Relaxed structures from a DFT study of Y on In's site at the intrinsic stacking fault on (111) in InAs (F-43m)

They can include metastable forms, forms that only their symmetry keeps from distorting, and reference structures, such as a clean host or a free molecule. Many lattices were held, and may come from another functional. Learned potentials proposed many of the starting structures, and made any amorphous part.

A periodic cell with the fault and a point defect at one site (96 As, 95 In and 1 Y atoms), relaxed in r2SCAN:
192
Lattice="13.0058 -7.5089 0 0 15.0178 0 0 0 28.3332" pbc="T T T"
As 6.502 -3.753 2.643
As 10.842 -3.756 2.648
As 0.001 0.001 2.647
As 4.335 0.001 2.646
As 8.67 0.001 2.642
As 2.168 3.755 2.646
As 6.5 3.753 2.649
As 10.84 3.755 2.642
As 0 7.508 2.643
As 4.336 7.509 2.642
As 8.672 7.51 2.642
As 2.168 11.268 2.648
In 8.671 -5.004 3.523
In 6.504 -1.251 3.527
In 10.837 -1.251 3.523
In 2.169 -1.247 3.535
In 0.004 2.502 3.535
In 4.332 2.502 3.534
In 8.672 2.505 3.524
In 2.169 6.258 3.527
In 6.505 6.259 3.523
In 10.838 6.258 3.527
In 0.001 10.011 3.523
In 4.335 10.011 3.524
As 8.668 -5.002 6.176
As 6.503 -1.25 6.181
As 2.168 -1.244 6.19
As 10.835 -1.249 6.177
As 0.007 2.5 6.19
As 4.33 2.5 6.19
As 8.675 2.506 6.177
As 2.168 6.258 6.181
As 6.508 6.26 6.177
As 10.839 6.258 6.181
As 0.001 10.008 6.176
As 4.335 10.009 6.177
In 10.835 -6.253 7.057
In 8.671 -2.501 7.065
In 13.001 -2.5 7.056
In 2.169 1.253 7.104
In 6.508 1.256 7.057
In 10.839 1.253 7.061
In 4.341 5.009 7.056
In 8.673 5.008 7.065
In 2.169 8.76 7.065
In 6.504 8.761 7.061
In 0.002 12.51 7.057
In 4.335 12.511 7.057
As 10.825 -6.249 9.708
As 8.671 -2.503 9.719
As 12.993 -2.495 9.707
As 6.517 1.26 9.708
As 10.838 1.252 9.714
As 4.349 5.014 9.708
As 8.671 5.006 9.719
As 2.168 8.761 9.719
As 6.503 8.76 9.714
As 0 12.5 9.708
As 4.336 12.5 9.708
As 2.169 1.252 9.766
In 6.506 -3.757 10.605
In 10.837 -3.753 10.615
In 4.372 -0.02 10.591
In 8.675 0 10.606
In 13.004 0.004 10.605
In 2.168 3.796 10.59
In 6.506 3.756 10.616
In 10.837 3.752 10.606
In 4.337 7.513 10.606
In 8.667 7.509 10.606
In 12.972 7.489 10.59
In 2.168 11.262 10.615
As 4.438 -0.061 13.238
As 2.167 3.874 13.238
As 12.903 7.448 13.237
As 10.848 -3.76 13.278
As 8.701 -0.012 13.267
As 13 0.033 13.267
As 6.493 3.748 13.278
As 10.812 3.735 13.267
As 4.341 7.541 13.267
As 8.64 7.496 13.267
As 6.529 11.242 13.267
As 2.167 11.274 13.278
Y 2.168 1.252 14.116
In 8.679 -2.508 14.163
In 12.994 -2.456 14.159
In 6.547 1.236 14.159
In 10.838 1.252 14.173
In 8.66 5 14.163
In 12.97 4.974 14.16
In 4.345 5.052 14.159
In 10.793 8.745 14.159
In 2.167 8.77 14.163
In 6.503 8.76 14.173
In 4.37 12.481 14.159
As 4.337 -2.501 16.824
As 8.67 -2.504 16.825
As 6.502 1.247 16.824
As 10.838 1.251 16.833
As 0.003 5.006 16.824
As 4.331 5.006 16.824
As 8.67 5.005 16.825
As 13.003 5.007 16.824
As 2.167 8.76 16.825
As 6.502 8.76 16.833
As 10.839 8.756 16.824
As 2.167 1.251 16.887
In 6.502 -3.753 17.711
In 10.839 -3.756 17.703
In 4.34 -0.003 17.737
In 8.669 -0.001 17.711
In 2.167 3.759 17.737
In 6.501 3.753 17.703
In 10.838 3.755 17.711
In 0.001 7.507 17.711
In 4.334 7.507 17.711
In 8.672 7.508 17.711
In 13 7.505 17.739
In 2.168 11.264 17.703
As 6.505 -3.756 20.366
As 10.839 -3.756 20.359
As 4.345 -0.007 20.386
As 8.672 -0.003 20.365
As 2.167 3.766 20.386
As 6.501 3.753 20.359
As 10.835 3.753 20.365
As 0 7.511 20.366
As 4.334 7.511 20.365
As 8.668 7.506 20.366
As 12.995 7.502 20.387
As 2.167 11.264 20.359
In 8.673 -5.008 21.246
In 10.84 -1.254 21.246
In 4.336 2.503 21.25
In 8.668 2.501 21.246
In 6.5 6.255 21.246
In 0 10.014 21.246
In 4.335 10.014 21.246
In 13.004 -5.006 21.25
In 6.512 -1.258 21.26
In 2.167 6.268 21.26
In 10.828 6.251 21.261
In 2.168 13.764 21.25
As 8.671 -5.007 23.902
As 6.507 -1.255 23.912
As 10.839 -1.253 23.901
As -0.001 2.503 23.905
As 4.336 2.503 23.905
As 8.669 2.502 23.902
As 2.167 6.262 23.912
As 6.501 6.256 23.901
As 10.833 6.254 23.913
As 0 10.013 23.902
As 4.335 10.013 23.902
As 2.167 13.765 23.905
In 10.838 -6.258 24.788
In 4.335 -2.503 24.788
In 8.675 -2.506 24.79
In 2.168 1.251 24.786
In 6.503 1.251 24.788
In 10.838 1.251 24.783
In 0 5.006 24.788
In 4.335 5.006 24.788
In 8.666 5.003 24.791
In 2.168 8.766 24.79
In 6.503 8.76 24.783
In 0 12.514 24.788
As 10.839 -6.258 27.442
As 4.335 -2.502 27.442
As 8.674 -2.505 27.444
As 2.168 1.251 27.441
As 6.503 1.252 27.442
As 10.838 1.251 27.438
As 0 5.006 27.442
As 4.335 5.006 27.442
As 8.668 5.004 27.444
As 2.168 8.764 27.444
As 6.503 8.761 27.438
As 0 12.515 27.442
In 6.503 -3.755 28.322
In 10.841 -3.756 28.327
In 0.001 0 28.325
In 4.335 0.001 28.325
In 8.671 0 28.322
In 2.168 3.754 28.325
In 6.501 3.753 28.328
In 10.838 3.754 28.322
In 0 7.509 28.322
In 4.336 7.509 28.322
In 8.67 7.509 28.322
In 2.168 11.267 28.327

A periodic cell with the fault and a point defect at one site (96 As, 95 In and 1 Y atoms), relaxed in r2SCAN:
192
Lattice="13.0058 -7.5089 0 0 15.0178 0 0 0 28.3332" pbc="T T T"
As 10.84 -3.756 2.641
As 6.495 -3.749 2.636
As 0.001 0 2.646
As 4.334 0 2.641
As 8.671 0 2.645
As 2.167 3.753 2.641
As 6.513 3.76 2.635
As 10.84 3.756 2.641
As 0.001 7.498 2.635
As 4.336 7.509 2.645
As 8.673 7.508 2.64
As 2.168 11.265 2.64
In 8.663 -5.001 3.506
In 2.168 -1.251 3.532
In 10.838 -1.255 3.527
In 6.501 -1.249 3.527
In 0.001 2.503 3.532
In 4.345 2.508 3.505
In 8.675 2.504 3.527
In 2.17 6.254 3.527
In 6.506 6.26 3.527
In 10.839 6.258 3.532
In 0.001 10.002 3.506
In 4.333 10.013 3.527
As 8.65 -4.994 6.156
As 6.498 -1.25 6.182
As 10.84 -1.257 6.182
As 2.164 -1.249 6.186
As 0.001 2.498 6.186
As 4.357 2.515 6.155
As 8.675 2.507 6.182
As 2.167 6.252 6.182
As 6.509 6.259 6.182
As 10.843 6.26 6.186
As 0.001 9.987 6.155
As 4.332 10.016 6.182
In 10.809 -6.24 7.043
In 2.2 1.269 7.042
In 0.001 12.479 7.043
In 4.331 -2.5 7.072
In 8.668 -2.499 7.061
In 10.838 1.247 7.062
In 6.509 1.253 7.062
In 0.001 5 7.072
In 4.34 5.01 7.061
In 8.677 5.009 7.072
In 2.17 8.755 7.061
In 6.499 8.762 7.062
As 10.754 -6.209 9.687
As 4.326 -2.498 9.728
As 8.647 -2.486 9.716
As 10.836 1.223 9.716
As 2.253 1.3 9.686
As 6.53 1.264 9.716
As 0 4.995 9.728
As 4.36 5.022 9.716
As 8.68 5.011 9.728
As 2.171 8.731 9.716
As 6.477 8.772 9.716
As 0 12.417 9.686
In 6.494 -3.749 10.615
In 10.806 -3.729 10.605
Y 0.001 0 10.626
In 4.374 0.016 10.605
In 8.671 0 10.617
In 10.833 3.714 10.605
In 2.201 3.779 10.605
In 6.513 3.76 10.615
In 0.001 7.498 10.615
In 4.336 7.509 10.617
In 8.634 7.524 10.606
In 2.174 11.222 10.605
As 6.502 -3.755 13.277
As 10.836 -3.758 13.272
As 4.333 0.003 13.272
As 8.67 0 13.277
As 2.169 3.751 13.272
As 6.503 3.754 13.277
As 10.842 3.754 13.272
As 0 7.508 13.277
As 4.335 7.508 13.277
As 8.672 7.512 13.272
As 2.164 11.262 13.272
As 0 0 13.382
In 10.823 -6.25 14.204
In 4.332 -2.502 14.16
In 8.672 -2.504 14.164
In 6.5 1.249 14.164
In 2.181 1.259 14.204
In 10.837 1.253 14.164
In -0.001 5.003 14.16
In 4.332 5.004 14.164
In 8.672 5.006 14.16
In 2.167 8.761 14.164
In 6.503 8.758 14.164
In 0 12.498 14.204
As 4.333 -2.502 16.824
As 8.669 -2.502 16.826
As 10.838 1.249 16.826
As 6.505 1.252 16.826
As 0 5.003 16.824
As 4.337 5.007 16.826
As 8.672 5.007 16.824
As 2.168 8.758 16.826
As 6.501 8.761 16.826
As 10.826 -6.25 16.858
As 2.18 1.258 16.858
As 0 12.5 16.858
In 6.501 -3.753 17.708
In 10.836 -3.744 17.721
In 0 0 17.703
In 4.345 -0.003 17.721
In 8.671 0 17.709
In 10.831 3.747 17.721
In 2.17 3.765 17.721
In 6.505 3.755 17.708
In 0 7.507 17.708
In 4.336 7.509 17.709
In 8.661 7.506 17.721
In 2.175 11.256 17.721
As 6.503 -3.755 20.363
As 10.838 -3.751 20.372
As 0 0 20.359
As 4.338 -0.002 20.372
As 8.67 0 20.363
As 2.167 3.758 20.372
As 6.502 3.754 20.363
As 10.834 3.752 20.372
As 0 7.509 20.363
As 4.335 7.509 20.363
As 8.667 7.507 20.372
As 2.171 11.261 20.372
In 8.67 -5.006 21.248
In 2.166 -1.251 21.246
In 0 2.501 21.246
In 4.336 2.503 21.248
In 10.84 6.258 21.247
In 0 10.011 21.248
In 6.506 -1.254 21.25
In 10.838 -1.247 21.25
In 8.667 2.501 21.25
In 2.168 6.261 21.25
In 6.499 6.255 21.25
In 4.339 10.01 21.25
As 8.67 -5.006 23.903
As 2.167 -1.251 23.9
As 6.505 -1.252 23.904
As 10.838 -1.25 23.904
As 0 2.502 23.9
As 4.336 2.503 23.903
As 8.669 2.502 23.904
As 2.168 6.259 23.904
As 6.501 6.256 23.904
As 10.839 6.258 23.9
As 0 10.012 23.903
As 4.337 10.011 23.903
In 10.839 -6.257 24.784
In 4.335 -2.502 24.781
In 8.672 -2.503 24.787
In 2.168 1.252 24.784
In 6.502 1.25 24.787
In 10.838 1.253 24.787
In 0 5.005 24.781
In 4.334 5.006 24.787
In 8.672 5.007 24.781
In 2.169 8.762 24.787
In 6.504 8.759 24.787
In 0 12.515 24.784
As 10.84 -6.258 27.439
As 4.334 -2.502 27.433
As 8.672 -2.503 27.441
As 2.168 1.251 27.439
As 6.504 1.251 27.44
As 10.839 1.252 27.44
As 0.001 5.003 27.433
As 4.336 5.006 27.44
As 8.674 5.007 27.433
As 2.169 8.761 27.44
As 6.504 8.76 27.44
As 0.001 12.516 27.438
In 6.5 -3.752 28.316
In 10.841 -3.755 28.32
In 0.001 0 28.325
In 4.335 -0.001 28.32
In 8.672 0 28.324
In 2.168 3.754 28.32
In 6.508 3.757 28.316
In 10.839 3.756 28.32
In 0.001 7.505 28.316
In 4.336 7.509 28.324
In 8.673 7.508 28.32
In 2.169 11.265 28.32

A periodic cell with the fault and a point defect at one site (96 As, 95 In and 1 Y atoms), relaxed in r2SCAN:
192
Lattice="13.0058 -7.5089 0 0 15.0178 0 0 0 28.3332" pbc="T T T"
As 10.839 -3.755 2.648
As 0 0 2.647
As 4.335 0 2.648
As 8.671 0 2.643
As 2.167 3.754 2.648
As 10.839 3.755 2.648
As 4.335 7.509 2.643
As 8.671 7.509 2.648
As 2.168 11.264 2.648
As 6.506 -3.756 2.65
As 6.5 3.753 2.651
As 0 7.512 2.65
In 8.674 -5.007 3.534
In 2.167 -1.251 3.532
In 6.504 -1.251 3.527
In 10.838 -1.251 3.527
In 0 2.502 3.531
In 4.333 2.502 3.534
In 8.671 2.502 3.527
In 2.169 6.258 3.527
In 6.503 6.258 3.527
In 10.839 6.258 3.531
In 0.001 10.015 3.534
In 4.336 10.011 3.527
As 8.675 -5.008 6.188
As 2.167 -1.251 6.186
As 6.504 -1.251 6.181
As 10.837 -1.252 6.181
As 0 2.502 6.186
As 4.332 2.501 6.188
As 8.671 2.502 6.181
As 2.169 6.257 6.181
As 6.503 6.258 6.181
As 10.84 6.258 6.186
As 0 10.016 6.188
As 4.335 10.011 6.181
In 10.842 -6.259 7.076
In 4.337 -2.503 7.061
In 8.67 -2.503 7.063
In 2.165 1.25 7.076
In 6.504 1.252 7.063
In 10.839 1.251 7.063
In 0.001 5.007 7.061
In 4.337 5.006 7.063
In 8.67 5.006 7.061
In 2.168 8.76 7.063
In 6.503 8.761 7.063
In 0 12.518 7.076
As 10.844 -6.26 9.731
As 4.338 -2.504 9.713
As 8.668 -2.502 9.716
As 2.163 1.249 9.731
As 10.839 1.248 9.715
As 6.506 1.253 9.716
As 0.001 5.009 9.713
As 4.338 5.008 9.716
As 8.668 5.004 9.713
As 2.168 8.758 9.716
As 6.501 8.762 9.716
As 0 12.521 9.731
In 6.504 -3.754 10.608
In 10.838 -3.749 10.598
In 0.001 0 10.648
In 4.341 -0.001 10.599
In 8.671 0 10.605
In 2.169 3.76 10.599
In 6.503 3.755 10.608
In 10.835 3.751 10.598
In 0.001 7.509 10.608
In 4.336 7.509 10.605
In 8.666 7.507 10.598
In 2.172 11.26 10.598
As 6.504 -3.756 13.271
As 10.839 -3.738 13.257
As 0 0 13.319
As 4.35 -0.009 13.258
As 8.671 -0.001 13.266
As 10.824 3.746 13.257
As 2.167 3.771 13.258
As 6.502 3.754 13.271
As 0 7.51 13.271
As 4.335 7.508 13.266
As 8.657 7.5 13.257
As 2.183 11.255 13.257
In 10.801 -6.237 14.138
In 2.204 1.272 14.139
In 0 12.472 14.138
In 4.338 -2.505 14.164
In 8.669 -2.5 14.157
In 10.835 1.248 14.157
In 6.506 1.25 14.157
In 0 5.009 14.164
In 4.336 5.009 14.157
In 8.668 5.004 14.164
In 2.17 8.757 14.157
In 6.499 8.759 14.157
As 10.731 -6.195 16.785
As 4.328 -2.499 16.826
As 8.646 -2.483 16.819
As 10.833 1.22 16.819
As 2.275 1.313 16.786
As 6.533 1.263 16.819
As 0 4.996 16.826
As 4.36 5.025 16.819
As 8.679 5.01 16.826
As 2.173 8.729 16.819
As 6.473 8.771 16.819
As 0.001 12.391 16.784
Y 0 -0.001 17.643
In 6.495 -3.75 17.709
In 10.806 -3.721 17.705
In 4.38 0.011 17.705
In 8.67 0 17.719
In 10.827 3.71 17.705
In 2.2 3.787 17.705
In 6.512 3.759 17.71
In 0 7.499 17.709
In 4.335 7.508 17.72
In 8.626 7.52 17.705
In 2.181 11.218 17.705
As 6.502 -3.754 20.364
As 10.841 -3.756 20.363
As 0 0 20.422
As 4.334 -0.002 20.363
As 8.671 0 20.372
As 2.166 3.753 20.363
As 6.505 3.755 20.364
As 10.839 3.757 20.363
As 0 7.507 20.364
As 4.336 7.508 20.372
As 8.673 7.507 20.363
As 2.168 11.265 20.363
In 8.671 -5.006 21.244
In 4.336 2.503 21.244
In 8.674 2.505 21.25
In 0.001 10.012 21.244
In 2.171 -1.253 21.275
In 6.501 -1.251 21.25
In 10.839 -1.254 21.25
In 0.001 2.506 21.276
In 2.167 6.254 21.25
In 6.507 6.258 21.25
In 10.837 6.256 21.276
In 4.334 10.013 21.25
As 8.671 -5.006 23.9
As 2.178 -1.258 23.924
As 6.505 -1.254 23.905
As 10.839 -1.25 23.905
As 0 2.515 23.924
As 4.336 2.503 23.9
As 8.669 2.502 23.905
As 2.167 6.259 23.905
As 6.502 6.255 23.905
As 10.828 6.251 23.925
As 0 10.011 23.9
As 4.338 10.011 23.905
In 10.837 -6.256 24.788
In 4.345 -2.509 24.8
In 8.673 -2.504 24.787
In 6.502 1.25 24.787
In 2.17 1.253 24.789
In 10.838 1.254 24.787
In 0 5.016 24.8
In 4.333 5.005 24.787
In 8.662 5 24.8
In 2.169 8.763 24.787
In 6.505 8.759 24.787
In 0.001 12.512 24.788
As 10.838 -6.257 27.443
As 8.672 -2.504 27.442
As 2.168 1.251 27.443
As 6.502 1.251 27.441
As 10.839 1.252 27.442
As 4.335 5.005 27.442
As 2.168 8.761 27.442
As 6.504 8.76 27.442
As 0 12.514 27.443
As 4.339 -2.505 27.452
As 0 5.01 27.452
As 8.667 5.003 27.452
In 6.507 -3.757 28.33
In 10.838 -3.755 28.327
In 0 0 28.325
In 4.336 0 28.327
In 8.671 0 28.322
In 2.168 3.754 28.327
In 6.5 3.752 28.33
In 10.839 3.754 28.327
In 0.001 7.513 28.33
In 4.336 7.509 28.322
In 8.671 7.509 28.327
In 2.168 11.263 28.327

A periodic cell with the fault and a point defect at one site (96 As, 95 In and 1 Y atoms), relaxed in r2SCAN:
192
Lattice="13.0058 -7.5089 0 0 15.0178 0 0 0 28.3332" pbc="T T T"
In 4.349 -0.007 0.035
In 2.168 3.769 0.034
In 12.995 7.503 0.035
As 6.505 -3.755 2.649
As 10.838 -3.754 2.645
As 8.673 -0.001 2.649
As 6.503 3.755 2.646
As 10.836 3.754 2.649
As 0 7.512 2.649
As 4.335 7.512 2.649
As 8.669 7.508 2.649
As 2.168 11.264 2.645
As 4.35 -0.008 2.68
As 2.168 3.771 2.68
As 12.992 7.501 2.68
In 8.673 -5.007 3.531
In 13.004 -5.003 3.536
In 6.518 -1.259 3.549
In 10.841 -1.252 3.531
In 4.339 2.505 3.537
In 8.67 2.502 3.531
In 2.168 6.274 3.549
In 6.501 6.258 3.531
In 10.825 6.25 3.549
In 0 10.015 3.531
In 4.336 10.014 3.531
In 2.169 13.763 3.536
As 8.672 -5.006 6.186
As 2.168 -1.253 6.19
As 6.509 -1.255 6.2
As 10.84 -1.252 6.186
As -0.001 2.503 6.19
As 4.337 2.504 6.191
As 8.67 2.503 6.186
As 2.168 6.264 6.2
As 6.502 6.257 6.186
As 10.834 6.254 6.2
As 0.001 10.013 6.186
As 4.336 10.013 6.186
In 10.838 -6.257 7.072
In 4.336 -2.503 7.072
In 8.677 -2.506 7.076
In 2.169 1.252 7.069
In 6.505 1.251 7.072
In 10.839 1.252 7.066
In 0 5.006 7.072
In 4.336 5.007 7.072
In 8.666 5.003 7.075
In 2.169 8.767 7.075
In 6.503 8.761 7.066
In 0 12.514 7.072
As 10.838 -6.257 9.725
As 4.335 -2.504 9.725
As 8.673 -2.505 9.727
As 2.168 1.251 9.722
As 6.503 1.251 9.725
As 10.839 1.251 9.72
As 0 5.005 9.725
As 4.336 5.005 9.725
As 8.669 5.004 9.727
As 2.168 8.763 9.727
As 6.503 8.76 9.72
As 0.001 12.514 9.725
In 6.503 -3.756 10.61
In 10.84 -3.755 10.615
In 0.001 0 10.611
In 4.335 0 10.611
In 8.672 0.001 10.609
In 2.168 3.754 10.61
In 6.502 3.753 10.615
In 10.839 3.753 10.609
In 0 7.509 10.61
In 4.337 7.509 10.609
In 8.67 7.51 10.609
In 2.168 11.265 10.615
As 10.838 -3.755 13.275
As 0.001 0 13.272
As 4.334 0 13.271
As 8.671 0.001 13.269
As 13.004 -0.001 13.27
As 2.168 3.753 13.271
As 6.503 3.754 13.275
As 10.84 3.752 13.269
As 4.337 7.507 13.269
As 8.67 7.51 13.27
As 2.168 11.262 13.275
As 6.502 11.261 13.27
In 4.336 -2.503 14.158
In 8.667 -2.502 14.153
In 6.502 1.249 14.158
In 2.167 1.25 14.161
In 10.838 1.251 14.16
In 0.001 5.005 14.158
In 4.333 5.005 14.158
In 8.674 5.007 14.153
In 13.005 5.005 14.158
In 2.168 8.755 14.153
In 6.502 8.759 14.16
In 10.838 8.758 14.158
As 10.84 -6.258 16.819
As 4.335 -2.502 16.819
As 8.662 -2.498 16.813
As 2.168 1.251 16.822
As 6.502 1.251 16.819
As 10.838 1.251 16.822
As 0.001 5.004 16.819
As 4.335 5.004 16.819
As 8.68 5.011 16.813
As 2.168 8.749 16.813
As 6.503 8.76 16.822
As 0.001 12.516 16.819
In 6.501 -3.754 17.704
In 10.83 -3.749 17.683
In 0.001 0 17.707
In 4.335 0 17.707
In 8.669 0.002 17.703
In 2.168 3.754 17.707
In 6.512 3.759 17.683
In 10.842 3.755 17.703
In -0.001 7.506 17.703
In 4.337 7.506 17.703
In 8.673 7.511 17.703
In 2.169 11.253 17.683
As 10.817 -3.742 20.332
As 6.525 3.767 20.332
As 2.168 11.239 20.332
As 6.5 -3.752 20.358
As 0.003 0.002 20.361
As 4.332 0.002 20.361
As 8.666 0.001 20.357
As 2.168 3.75 20.361
As 10.842 3.757 20.357
As 0.001 7.504 20.358
As 4.335 7.504 20.357
As 8.675 7.51 20.358
In 8.667 -5.005 21.239
In 12.976 -4.988 21.216
In 6.499 -1.249 21.246
In 10.835 -1.248 21.239
In 4.366 2.521 21.217
In 8.676 2.504 21.239
In 2.168 6.253 21.246
In 6.507 6.261 21.239
In 10.842 6.26 21.246
In -0.001 10.008 21.239
In 4.337 10.007 21.239
In 2.168 13.732 21.216
As 12.92 -4.956 23.86
As 6.496 -1.247 23.902
As 10.816 -1.235 23.895
As 8.696 2.515 23.895
As 13.003 2.476 23.895
As 4.422 2.554 23.861
As 2.168 6.249 23.902
As 6.526 6.273 23.895
As 10.846 6.262 23.902
As 4.339 9.984 23.895
As 8.646 10.023 23.895
As 2.168 13.666 23.861
In 8.662 -2.498 24.788
In 12.977 -2.477 24.778
Y 2.169 1.251 24.79
In 6.54 1.264 24.778
In 10.838 1.252 24.793
In 4.365 5.032 24.778
In 8.681 5.012 24.788
In 12.999 4.968 24.778
In 2.168 8.75 24.788
In 6.504 8.76 24.792
In 10.803 8.773 24.778
In 4.344 12.476 24.778
As 10.842 -6.258 27.439
As 4.336 -2.5 27.439
As 8.67 -2.502 27.443
As 6.501 1.251 27.439
As 10.838 1.252 27.447
As 0.003 5.005 27.439
As 4.333 5.004 27.439
As 8.671 5.007 27.443
As 2.168 8.76 27.443
As 6.503 8.761 27.447
As 0.001 12.519 27.439
As 2.169 1.252 27.554
In 6.501 -3.752 28.327
In 10.84 -3.754 28.323
In 8.668 0.002 28.326
In 6.503 3.754 28.324
In 10.842 3.757 28.326
In 0.001 7.507 28.327
In 4.336 7.506 28.326
In 8.674 7.511 28.326
In 2.169 11.265 28.322

A periodic cell with the fault and a point defect at one site (96 As, 95 In and 1 Y atoms), relaxed in r2SCAN:
192
Lattice="13.0058 -7.5089 0 0 15.0178 0 0 0 28.3332" pbc="T T T"
In 8.67 0.001 -0.002
In 4.335 7.509 -0.002
As 6.502 -3.753 2.649
As 10.841 -3.755 2.645
As 4.333 0 2.645
As 2.165 3.754 2.645
As 6.503 3.756 2.649
As 10.838 3.759 2.645
As -0.001 7.509 2.649
As 8.674 7.508 2.645
As 2.168 11.267 2.645
As 8.67 0.002 2.652
As 4.335 7.51 2.652
As 0.001 0.001 2.761
In 8.672 -5.006 3.529
In 10.838 -1.253 3.532
In 6.501 -1.249 3.532
In 4.335 2.503 3.529
In 8.673 2.506 3.532
In 2.167 6.256 3.532
In 6.506 6.26 3.532
In 0 10.014 3.529
In 4.333 10.014 3.532
In 2.181 -1.258 3.575
In 0 2.518 3.574
In 10.827 6.252 3.575
As 8.67 -5.005 6.185
As 2.182 -1.259 6.22
As 6.505 -1.252 6.188
As 10.838 -1.247 6.188
As 0 2.521 6.22
As 4.335 2.504 6.185
As 8.667 2.503 6.188
As 2.167 6.261 6.188
As 6.5 6.257 6.188
As 10.824 6.25 6.22
As 0 10.013 6.185
As 4.337 10.012 6.188
In 10.835 -6.254 7.075
In 4.349 -2.51 7.087
In 8.673 -2.502 7.07
In 2.171 1.255 7.076
In 6.501 1.251 7.07
In 10.837 1.255 7.07
In 0 5.023 7.087
In 4.332 5.007 7.07
In 8.656 4.999 7.088
In 2.169 8.764 7.07
In 6.504 8.76 7.07
In 0 12.512 7.076
As 10.837 -6.256 9.728
As 4.34 -2.505 9.737
As 8.671 -2.502 9.724
As 2.168 1.253 9.729
As 6.502 1.252 9.724
As 10.838 1.253 9.724
As 0 5.013 9.737
As 4.334 5.007 9.724
As 8.665 5.004 9.737
As 2.168 8.762 9.724
As 6.503 8.761 9.724
As 0 12.515 9.728
In 6.508 -3.756 10.619
In 10.837 -3.752 10.615
In 0 0.001 10.613
In 4.336 0.001 10.615
In 8.671 0.001 10.612
In 2.168 3.756 10.615
In 6.498 3.753 10.619
In 10.838 3.755 10.615
In 0 7.516 10.619
In 4.335 7.51 10.612
In 8.669 7.51 10.615
In 2.168 11.263 10.615
As 6.504 -3.755 13.279
As 10.837 -3.754 13.275
As -0.001 0 13.274
As 4.335 0.001 13.275
As 8.67 0 13.273
As 2.168 3.755 13.275
As 6.5 3.754 13.279
As 10.838 3.754 13.275
As -0.001 7.512 13.279
As 4.335 7.509 13.273
As 8.67 7.51 13.275
As 2.166 11.263 13.275
In 10.837 -6.258 14.162
In 4.334 -2.503 14.158
In 8.671 -2.502 14.163
In 6.502 1.25 14.163
In 2.166 1.251 14.162
In 10.836 1.252 14.163
In -0.001 5.006 14.158
In 4.333 5.007 14.163
In 8.67 5.006 14.158
In 2.168 8.761 14.163
In 6.501 8.759 14.163
In -0.001 12.515 14.162
As 10.839 -6.258 16.823
As 4.334 -2.502 16.818
As 8.671 -2.502 16.824
As 2.167 1.251 16.823
As 6.504 1.251 16.824
As 10.838 1.252 16.824
As 0 5.004 16.818
As 4.335 5.007 16.824
As 8.673 5.007 16.818
As 2.169 8.761 16.824
As 6.503 8.76 16.824
As 0 12.515 16.823
In 6.5 -3.752 17.699
In 10.84 -3.754 17.703
In 0.001 0 17.707
In 4.335 0 17.703
In 8.671 0 17.707
In 2.167 3.755 17.703
In 6.507 3.757 17.699
In 10.838 3.756 17.703
In 0.001 7.506 17.699
In 4.336 7.509 17.707
In 8.672 7.509 17.703
In 2.169 11.265 17.703
As 10.839 -3.756 20.356
As 6.493 -3.749 20.351
As 0 0 20.36
As 4.334 0 20.356
As 8.671 0 20.361
As 2.167 3.753 20.356
As 6.513 3.76 20.351
As 10.839 3.756 20.356
As 0 7.497 20.351
As 4.335 7.509 20.361
As 8.673 7.509 20.356
As 2.167 11.264 20.356
In 8.662 -5.001 21.221
In 2.168 -1.251 21.245
In 10.837 -1.255 21.242
In 6.501 -1.249 21.242
In 0.001 2.502 21.246
In 4.345 2.508 21.222
In 8.675 2.503 21.242
In 2.169 6.254 21.242
In 6.506 6.261 21.242
In 10.839 6.258 21.246
In 0 10.001 21.221
In 4.332 10.012 21.242
As 8.649 -4.994 23.871
As 10.839 -1.256 23.897
As 2.165 -1.25 23.9
As 6.499 -1.25 23.897
As 0 2.499 23.9
As 4.357 2.515 23.871
As 8.674 2.507 23.897
As 2.167 6.253 23.897
As 6.507 6.259 23.897
As 10.842 6.26 23.9
As 0 9.987 23.871
As 4.332 10.015 23.897
In 10.808 -6.239 24.757
In 4.332 -2.501 24.786
In 8.668 -2.499 24.779
In 10.837 1.247 24.779
In 2.199 1.269 24.757
In 6.508 1.253 24.779
In 0 5.001 24.786
In 4.339 5.01 24.779
In 8.675 5.009 24.785
In 2.17 8.756 24.779
In 6.499 8.761 24.779
In 0.001 12.48 24.756
As 10.753 -6.207 27.4
As 4.328 -2.499 27.441
As 8.648 -2.486 27.434
As 10.835 1.225 27.434
As 2.254 1.302 27.401
As 6.527 1.264 27.434
As 0 4.999 27.441
As 4.357 5.022 27.434
As 8.677 5.01 27.441
As 2.17 8.733 27.434
As 6.478 8.772 27.435
As 0 12.415 27.4
In 6.494 -3.749 28.327
In 10.81 -3.727 28.318
Y 0 0 28.33
In 4.372 0.012 28.318
In 10.83 3.718 28.318
In 2.196 3.781 28.318
In 6.512 3.76 28.328
In 0 7.5 28.327
In 8.634 7.521 28.318
In 2.176 11.225 28.317
